Relaxed structures: amorphous SiO2/HfO2 with an oxide layer of 75% Gd and 25% Nd

Each slab has the added oxide between SiO2 below and HfO2 above. Learned potentials melted, quenched and relaxed it. DFT then relaxed only its middle, for up to 12 steps.

A slab (Gd6Hf24Nd2O108Si24), relaxed in r2SCAN:
164
Lattice="10.5 0 0 0 10.5 0 0 0 29" pbc="T T F"
O 4.651 5.591 5.137
O 7.371 4.934 5.165
O 1.428 1.684 5.412
O 9.384 2.866 5.407
O 2.756 3.813 5.373
O 6.246 7.569 5.351
O 9.777 0.232 5.676
Si 6.162 5.963 5.654
O 4.251 1.66 5.839
Si 10.389 1.69 5.98
O 6.855 2.518 6.016
Si 8.045 3.649 5.993
Si 3.29 5.213 5.955
O 2.093 6.323 5.968
O 6.211 10.37 5.977
Si 2.782 2.344 6.061
O 8.3 8.687 6.125
O 0.492 8.458 6.315
Si 6.706 8.83 6.297
Si 5.757 1.38 6.452
Si 9.676 9.382 6.56
Si 1.117 7.121 7.006
O 6.214 5.723 7.259
O 8.59 4.231 7.433
O 3.717 4.89 7.486
O 10.267 6.33 7.492
O 10.495 1.789 7.612
O 2.528 2.356 7.679
O 6.161 8.542 7.794
O 5.701 1.542 8.065
O 9.468 9.701 8.131
O 0.676 4.146 8.297
Si 9.78 4.975 8.258
Si 5.046 5.304 8.291
O 2.06 7.514 8.277
Si 1.121 2.605 8.453
O 5.571 4.025 9.137
Si 5.297 8.195 9.133
O 4.871 6.612 9.235
O 3.89 9.036 9.323
Si 5.991 2.467 9.396
Si 2.338 8.522 9.492
O 1.233 9.713 9.534
Si 10.111 9.942 9.607
O 7.557 2.244 9.715
O 9.344 5.097 9.799
O 1.41 2.346 10.007
O 9.703 0.882 10.208
O 6.211 8.509 10.419
O 9.38 8.83 10.538
O 1.766 4.897 10.575
O 5.238 2.086 10.814
O 7.951 6.929 10.839
O 2.194 7.6 10.797
Si 8.266 1.302 10.864
Si 7.806 8.662 11.034
O 7.452 10.383 11.028
Si 1.672 3.382 11.239
Si 9.127 5.858 11.197
Si 1.618 6.238 11.444
O 0.024 6.515 11.779
O 3.09 3.038 11.895
Si 4.641 2.799 12.212
O 8.184 2.018 12.276
O 0.521 3.39 12.332
O 8.45 5.069 12.435
Gd 6.375 6.232 12.513
Nd 5.566 10.041 12.584
O 2.569 5.987 12.728
O 4.649 7.747 12.682
O 7.56 8.492 12.686
O 5.278 4.209 12.774
O 10.295 10.358 13.243
O 4.816 1.669 13.357
Si 3.306 7.267 13.433
Gd 9.339 3.261 13.543
O 2.187 8.412 13.627
Gd 9.564 8.449 13.909
Si 0.588 0.425 14.523
O 2.082 0.945 14.477
O 6.301 6.286 14.644
O 5.568 9.921 14.747
O 3.542 6.733 14.989
Gd 4.847 4.638 15.11
O 10.109 1.618 15.169
O 0.229 6.894 15.221
Gd 3.979 0.956 15.489
O 0.477 9.574 15.542
Hf 1.964 8.082 15.633
O 9.501 4.183 15.76
O 8.409 8.551 15.776
Nd 6.181 8.166 15.998
O 3.407 3.243 16.22
O 6.439 3.652 16.193
O 3.272 9.424 16.194
Hf 9.941 5.91 16.688
Hf 9.704 2.565 16.91
O 8.575 0.993 17.534
O 8.009 5.932 17.533
O 2.189 7.5 17.54
Gd 9.547 9.473 17.491
O 4.475 0.483 17.734
O 1.058 5.17 17.666
O 4.656 5.115 17.813
O 0.924 2.498 17.856
Hf 2.73 3.999 17.883
Hf 6.721 4.353 17.942
O 4.996 8.048 18.101
O 10.152 7.378 18.16
Hf 3.256 9.268 18.232
O 1.307 10.109 18.195
O 8.567 3.372 18.442
O 8.015 8.651 18.87
O 6.216 2.805 19.139
O 3.069 2.611 19.231
Hf 1.352 1.193 19.344
Hf 4.558 6.596 19.33
Hf 1.314 6.685 19.268
Hf 4.769 1.446 19.398
Hf 8.025 1.59 19.39
Hf 8.365 6.863 19.357
O 2.864 5.353 19.701
O 6.497 5.798 19.738
O 9.916 0.686 19.835
O 2.973 7.902 19.787
O 3.099 0.162 19.915
O 6.485 0.386 19.895
O 10.035 5.749 19.962
O 1.235 1.518 21.506
O 4.73 1.516 21.5
O 8.238 1.519 21.498
O 1.236 6.766 21.502
O 4.733 6.767 21.502
O 8.236 6.77 21.5
O 1.234 4.244 21.696
O 4.73 4.246 21.691
O 8.232 4.247 21.692
O 1.236 9.493 21.694
O 4.732 9.495 21.698
O 8.235 9.499 21.694
Hf 2.983 0.114 21.991
Hf 6.483 0.113 21.985
Hf 9.986 0.115 21.987
Hf 2.982 5.365 21.987
Hf 6.482 5.364 21.985
Hf 9.982 5.364 21.985
Hf 1.233 2.78 23.087
Hf 4.731 2.779 23.081
Hf 8.233 2.778 23.08
Hf 1.233 8.029 23.085
Hf 4.733 8.028 23.086
Hf 8.234 8.031 23.082
O 2.984 1.491 23.46
O 6.484 1.489 23.451
O 9.983 1.49 23.457
O 2.983 3.932 23.513
O 6.48 3.929 23.507
O 9.981 3.931 23.511
O 2.983 6.739 23.457
O 6.485 6.74 23.454
O 9.984 6.741 23.454
O 2.982 9.181 23.518
O 6.484 9.18 23.511
O 9.984 9.182 23.512

A slab (Gd6Hf24Nd2O108Si24), relaxed in r2SCAN:
164
Lattice="10.5 0 0 0 10.5 0 0 0 29" pbc="T T F"
O 0.847 8.879 5.048
O 0.932 1.259 5.264
O 0.265 6.257 5.375
O 2.784 7.264 5.391
Si 1.23 7.497 5.819
Si 0.783 10.255 5.9
O 1.045 3.868 5.969
O 8.918 4.305 6.037
O 5.348 8.243 6.001
O 4.71 5.647 6.128
Si 4.135 7.156 6.248
Si 10.377 4.962 6.282
Si 1.398 2.364 6.393
O 9.794 10.191 6.496
O 8.168 1.87 6.619
O 2.973 2.084 6.695
O 4.761 0.127 6.785
O 6.418 3.913 6.816
O 2.071 10.156 6.918
Si 7.937 3.423 6.992
O 7.31 9.97 7.001
Si 5.804 9.42 7.069
Si 8.584 0.428 7.243
Si 3.33 0.616 7.324
Si 5.347 4.935 7.444
O 1.03 7.616 7.448
O 0.608 2.029 7.774
O 10.328 5.417 7.844
O 3.703 7.353 7.806
O 4.253 4.157 8.353
O 5.888 6.121 8.466
O 8.192 3.64 8.566
Si 0.256 6.779 8.613
O 5.713 8.797 8.573
O 9.165 0.664 8.765
O 3.46 0.611 8.932
Si 4.938 7.411 8.863
O 1.792 5.987 9.248
Si 0.861 2.268 9.407
Si 2.876 4.747 9.385
Si 8.558 2.204 9.478
O 2.014 3.395 9.489
O 9.653 7.423 9.543
O 9.975 2.698 10.122
O 1.396 1.02 10.325
O 7.236 1.936 10.339
O 4.45 7.475 10.353
Si 2.978 0.608 10.475
O 3.675 4.968 10.856
Si 9.495 7.296 11.174
O 2.952 9.599 11.159
O 3.882 1.612 11.325
O 0.474 6.67 11.519
Si 4.181 8.571 11.538
Nd 5.615 2.876 11.62
O 8.436 6.119 11.65
O 9.162 8.701 11.831
O 5.493 9.353 11.907
Si 3.66 5.768 12.317
O 8.021 3.552 12.421
O 3.631 7.404 12.582
O 9.068 1.046 12.802
Gd 7.428 9.781 12.807
Si 8.568 5.023 12.86
Si 0.793 6.001 12.953
O 4.993 5.244 13.08
O 2.257 5.319 13.069
O 10.14 4.912 13.299
O 6.62 1.601 13.45
Si 8.194 2.217 13.458
Nd 0.31 10.095 13.45
O 0.605 7.301 13.889
O 7.687 5.462 14.141
O 6.626 8.291 14.267
O 1.473 1.226 14.364
Hf 5.969 6.533 14.558
O 8.888 9.547 14.621
O 8.547 2.793 14.893
O 3.607 2.954 14.885
Si 2.642 1.704 15.356
Si 0.612 7.553 15.507
O 0.999 9.113 15.51
O 3.719 0.565 15.742
Gd 5.671 1.543 15.709
O 4.573 6.457 15.94
Gd 3.221 4.763 16.082
Hf 8.014 8.614 16.083
O 1.589 6.459 16.192
O 9.692 7.164 16.223
O 6.029 3.68 16.345
Gd 8.099 4.441 16.258
O 7.024 6.714 16.322
O 6.602 10.072 16.545
O 1.861 2.283 16.753
Gd 0.726 10.296 17.388
O 9.128 9.314 17.638
O 7.593 2.223 17.806
O 9.809 4.644 17.91
O 1.911 4.786 17.944
Hf 5.55 6.674 17.904
O 4.466 4.834 18.017
O 4.494 8.417 17.96
O 5.01 1.454 18.129
O 10.075 1.55 18.087
Hf 0.637 6.418 18.154
O 1.079 8.304 18.241
Hf 0.773 3.096 18.304
Hf 5.828 9.889 18.389
Hf 6.044 3.315 18.479
O 7.076 5.189 18.454
O 6.939 8.081 18.635
O 2.268 0.157 18.942
Hf 8.612 1.524 19.485
Gd 2.922 8.487 19.542
Hf 8.7 8.755 19.503
Hf 3.558 1.431 19.616
Hf 3.248 4.92 19.646
O 7.384 10.4 19.587
O 2.216 2.997 19.674
Hf 8.625 4.785 19.661
O 9.539 6.726 19.706
O 1.884 6.42 19.772
O 4.63 6.542 19.931
O 7.415 3.193 20.051
O 4.696 3.261 20.085
O 9.994 3.255 20.053
O 4.632 10.204 20.095
O 9.902 10.251 20.093
O 3.504 1.466 21.708
O 8.751 1.465 21.704
O 3.499 4.958 21.71
O 8.748 4.958 21.712
O 3.502 8.457 21.711
O 8.75 8.455 21.71
O 0.776 1.461 21.905
O 6.028 1.46 21.9
O 0.774 4.96 21.913
O 6.025 4.959 21.907
O 0.776 8.457 21.908
O 6.026 8.458 21.905
Hf 4.91 3.209 22.193
Hf 10.161 3.209 22.197
Hf 4.911 6.707 22.194
Hf 10.161 6.709 22.2
Hf 4.914 10.21 22.194
Hf 10.164 10.21 22.191
Hf 2.248 1.46 23.292
Hf 7.498 1.46 23.288
Hf 2.247 4.958 23.297
Hf 7.496 4.958 23.295
Hf 2.247 8.458 23.295
Hf 7.496 8.458 23.293
O 1.099 3.208 23.724
O 3.539 3.209 23.666
O 6.349 3.208 23.718
O 8.79 3.208 23.668
O 1.099 6.711 23.728
O 3.539 6.708 23.665
O 6.348 6.71 23.721
O 8.789 6.709 23.67
O 1.101 10.21 23.718
O 3.542 10.211 23.663
O 6.351 10.211 23.718
O 8.79 10.212 23.659
